Relaxed surfaces of TlRh3O6 (Cmcm)

Miller indices refer to the conventional cell with roughly a = 9.2 Å, b = 5.3 Å, c = 12.8 Å. A slab's termination, or an adsorbate's site, needn't be the most stable one. Unless it was free, the lattice is the bulk crystal's, which may come from another functional.

A (001) slab (24 O, 12 Rh and 4 Tl atoms), relaxed in RPBE:
40
Lattice="5.3874 0 0 -0.0059 9.3347 0 0 0 27.9046" pbc="T T F"
Tl 0.86 7.778 7.596
O 1.805 3.11 9.594
O 1.777 6.248 9.578
O 4.498 7.778 9.597
O 1.777 9.306 9.572
O 4.495 1.548 9.651
O 4.491 4.674 9.65
Rh 2.686 1.558 10.546
Rh 0.018 3.113 10.547
Rh 2.685 4.66 10.548
Rh 0.003 0.006 10.597
Rh 5.382 6.215 10.6
Rh 2.686 7.779 10.596
O 3.591 0.013 11.537
O 3.589 3.103 11.511
O 3.574 6.214 11.538
O 0.896 1.563 11.554
O 0.904 4.668 11.557
O 0.904 7.772 11.565
Tl 4.506 1.57 13.947
Tl 1.81 6.238 13.958
O 3.601 0.001 16.348
O 3.6 3.105 16.34
O 0.883 1.547 16.366
O 0.895 4.681 16.368
O 3.586 6.23 16.35
O 0.892 7.77 16.393
Rh 2.691 1.548 17.305
Rh 5.383 3.112 17.308
Rh 2.693 4.673 17.308
Rh 5.377 6.226 17.359
Rh 2.709 7.781 17.358
Rh 5.375 9.327 17.356
O 1.8 0.007 18.254
O 4.473 1.581 18.327
O 1.807 3.11 18.308
O 4.473 4.639 18.332
O 1.799 6.215 18.254
O 4.496 7.777 18.31
Tl 3.556 3.11 20.309

A (001) slab with O added as an adsorbate (25 O, 12 Rh and 4 Tl atoms), relaxed in RPBE with the first 27 atoms held:
41
Lattice="5.3874 0 0 -0.0059 9.3347 0 0 0 27.9046" pbc="T T F"
Tl 0.861 7.777 6.346
O 1.805 3.11 8.344
O 1.777 6.248 8.328
O 4.498 7.778 8.347
O 1.777 9.306 8.322
O 4.495 1.548 8.401
O 4.491 4.674 8.401
Rh 0.003 0.006 9.347
Rh 2.686 1.558 9.296
Rh 0.019 3.113 9.297
Rh 2.685 4.66 9.298
Rh 5.382 6.215 9.35
Rh 2.686 7.779 9.346
O 3.591 0.013 10.287
O 0.896 1.563 10.304
O 3.589 3.103 10.261
O 0.905 4.668 10.307
O 3.574 6.214 10.289
O 0.904 7.772 10.315
Tl 4.503 1.572 12.697
Tl 1.806 6.239 12.708
O 3.601 0.001 15.097
O 0.883 1.547 15.116
O 3.6 3.105 15.09
O 0.895 4.681 15.118
O 3.587 6.23 15.1
O 0.892 7.77 15.143
Rh 2.7 1.541 16.07
Rh 5.363 3.112 16.059
Rh 2.702 4.681 16.072
Rh 5.379 6.23 16.112
Rh 2.715 7.781 16.111
Rh 5.377 9.323 16.11
O 1.808 0.001 16.992
O 1.806 6.222 16.992
O 4.479 1.563 17.061
O 1.776 3.113 17.115
O 4.479 4.657 17.07
O 4.499 7.777 17.07
O 1.788 3.115 18.527
Tl 4.417 3.139 19.411

A (001) slab with O added as an adsorbate (25 O, 12 Rh and 4 Tl atoms), relaxed in RPBE with the first 27 atoms held:
41
Lattice="5.3874 0 0 -0.0059 9.3347 0 0 0 27.9046" pbc="T T F"
Tl 0.861 7.777 6.346
O 1.805 3.11 8.344
O 1.777 6.248 8.328
O 4.498 7.778 8.347
O 1.777 9.306 8.322
O 4.495 1.548 8.401
O 4.491 4.674 8.401
Rh 0.003 0.006 9.347
Rh 2.686 1.558 9.296
Rh 0.019 3.113 9.297
Rh 2.685 4.66 9.298
Rh 5.382 6.215 9.35
Rh 2.686 7.779 9.346
O 3.591 0.013 10.287
O 0.896 1.563 10.304
O 3.589 3.103 10.261
O 0.905 4.668 10.307
O 3.574 6.214 10.289
O 0.904 7.772 10.315
Tl 4.503 1.572 12.697
Tl 1.806 6.239 12.708
O 3.601 0.001 15.097
O 0.883 1.547 15.116
O 3.6 3.105 15.09
O 0.895 4.681 15.118
O 3.587 6.23 15.1
O 0.892 7.77 15.143
Rh 2.725 1.49 16.129
Rh 5.355 3.151 16.064
Rh 2.657 4.712 16.078
Rh 5.366 6.238 16.104
Rh 2.711 7.78 16.088
Rh 0.015 9.324 16.098
O 1.796 6.262 17.003
O 4.496 7.782 17.049
O 1.815 9.277 17.036
O 4.524 1.535 17.068
O 4.425 4.689 17.076
O 1.505 3.61 17.377
O 2.164 2.443 17.836
Tl 4.387 3.059 19.238

A (001) slab with Cl added as an adsorbate (1 Cl, 24 O, 12 Rh and 4 Tl atoms), relaxed in RPBE with the first 27 atoms held:
41
Lattice="5.3874 0 0 -0.0059 9.3347 0 0 0 27.9046" pbc="T T F"
Tl 0.861 7.777 6.346
O 1.805 3.11 8.344
O 1.777 6.248 8.328
O 4.498 7.778 8.347
O 1.777 9.306 8.322
O 4.495 1.548 8.401
O 4.491 4.674 8.401
Rh 0.003 0.006 9.347
Rh 2.686 1.558 9.296
Rh 0.019 3.113 9.297
Rh 2.685 4.66 9.298
Rh 5.382 6.215 9.35
Rh 2.686 7.779 9.346
O 3.591 0.013 10.287
O 0.896 1.563 10.304
O 3.589 3.103 10.261
O 0.905 4.668 10.307
O 3.574 6.214 10.289
O 0.904 7.772 10.315
Tl 4.503 1.572 12.697
Tl 1.806 6.239 12.708
O 3.601 0.001 15.097
O 0.883 1.547 15.116
O 3.6 3.105 15.09
O 0.895 4.681 15.118
O 3.587 6.23 15.1
O 0.892 7.77 15.143
Rh 2.699 1.554 16.086
Rh 5.38 3.11 16.088
Rh 2.699 4.667 16.084
Rh 5.374 6.224 16.101
Rh 2.702 7.782 16.102
Rh 5.374 9.331 16.106
O 1.797 0.003 16.998
O 4.489 1.561 17.027
O 1.794 3.112 16.988
O 1.793 6.217 16.999
O 4.487 4.662 17.063
O 4.488 7.773 17.052
Tl 4.475 4.776 20.038
Cl 1.776 4.724 21.048
